Relaxed structures: R-3c Al2O3(0001) on Fm-3m PbS(111)

3 cells of Al2O3(0001) on 4 of PbS(111), with [1-100] along [01-1]; the film is strained by +2.2% and +2.2% in the plane and −0.9% along its normal. The learned potential PET-MAD placed the film on the substrate, for up to three pairs of terminations. DFT then relaxed up to 6 Å on each side of the interface, with the rest of the substrate held and the rest of the film rigid, and the same atoms of each slab alone.

The strained slab of R-3c Al2O3(0001) alone (48 Al and 72 O atoms), relaxed in r2SCAN+rVV10:
120
Lattice="4.2033 7.2804 0 -8.4066 0 0 0 0 28.8" pbc="T T F"
Al -7.743 0.271 6.826
Al -3.54 2.698 6.826
Al 0.663 5.125 6.826
O -2.087 1.812 6.913
O -5.033 1.883 6.913
O 0.704 1.972 6.913
O 2.116 4.239 6.913
O -0.83 4.309 6.913
O -3.499 4.399 6.913
O -2.087 6.666 6.913
O 3.373 6.736 6.913
O 0.704 6.825 6.913
Al -4.941 0.271 7.75
Al -0.738 2.698 7.75
Al -4.941 5.124 7.75
Al -2.139 0.271 8.025
Al -6.342 2.697 8.025
Al -2.139 5.125 8.025
O -6.25 1.015 9.03
O -3.642 1.031 9.03
O -0.729 1.192 9.029
O -2.047 3.442 9.029
O 0.561 3.458 9.03
O -4.932 3.619 9.029
O -3.642 5.885 9.029
O 2.157 5.869 9.029
O -0.728 6.046 9.029
Al -7.744 0.271 9.902
Al -3.54 2.697 9.902
Al 0.663 5.124 9.902
Al -4.941 0.271 10.359
Al -0.738 2.697 10.359
Al -4.941 5.124 10.359
O 0.664 1.753 11.193
O -4.824 1.958 11.192
O -2.257 1.955 11.192
O -3.54 4.18 11.193
O -0.621 4.384 11.192
O 1.946 4.381 11.192
O 0.664 6.607 11.193
O -2.257 6.808 11.192
O 3.582 6.811 11.192
Al -2.139 0.27 12.009
Al -6.342 2.697 12.009
Al -2.139 5.124 12.009
Al -7.743 0.27 12.515
Al -3.54 2.697 12.515
Al 0.663 5.124 12.515
O -3.423 1.011 13.332
O -0.855 1.012 13.331
O -6.341 1.215 13.33
O -5.059 3.439 13.331
O 0.781 3.438 13.332
O -2.138 3.642 13.33
O -3.423 5.865 13.332
O -0.855 5.865 13.331
O 2.065 6.069 13.33
Al -4.941 0.27 14.148
Al -0.737 2.697 14.148
Al -4.941 5.123 14.148
Al -2.139 0.27 14.653
Al -6.342 2.697 14.653
Al -2.139 5.124 14.653
O -4.941 1.753 15.47
O -2.022 1.958 15.469
O 0.545 1.955 15.469
O -0.737 4.18 15.47
O -3.658 4.381 15.469
O 2.181 4.384 15.469
O 3.466 6.607 15.47
O -2.022 6.811 15.469
O 0.545 6.808 15.469
Al -7.743 0.27 16.287
Al -3.54 2.697 16.287
Al 0.663 5.124 16.287
Al -4.941 0.27 16.792
Al -0.738 2.697 16.792
Al -4.941 5.124 16.792
O -6.46 1.012 17.608
O -0.621 1.011 17.609
O -3.539 1.215 17.607
O -4.824 3.438 17.609
O -2.256 3.439 17.608
O 0.664 3.642 17.607
O -0.621 5.865 17.609
O 1.947 5.865 17.608
O -3.539 6.069 17.607
Al -2.139 0.27 18.435
Al -6.342 2.697 18.435
Al -2.139 5.123 18.435
Al -7.743 0.27 18.903
Al -3.54 2.697 18.903
Al 0.664 5.123 18.903
O -2.147 1.778 19.77
O 0.765 1.937 19.77
O -5.034 1.951 19.769
O 2.056 4.204 19.77
O -3.439 4.364 19.77
O -0.831 4.378 19.769
O -2.147 6.631 19.77
O 0.765 6.791 19.77
O 3.373 6.804 19.769
Al -4.941 0.271 20.765
Al -0.737 2.698 20.765
Al -4.941 5.125 20.765
Al -2.139 0.271 21.04
Al -6.342 2.698 21.04
Al -2.139 5.125 21.04
O -3.581 1 21.885
O -6.25 1.086 21.885
O -0.787 1.156 21.884
O 0.622 3.426 21.885
O -2.047 3.512 21.885
O -4.99 3.583 21.884
O -3.581 5.853 21.885
O 2.156 5.939 21.885
O -0.787 6.009 21.884
Al -7.742 0.272 22.031
Al -3.539 2.699 22.031
Al 0.664 5.125 22.031
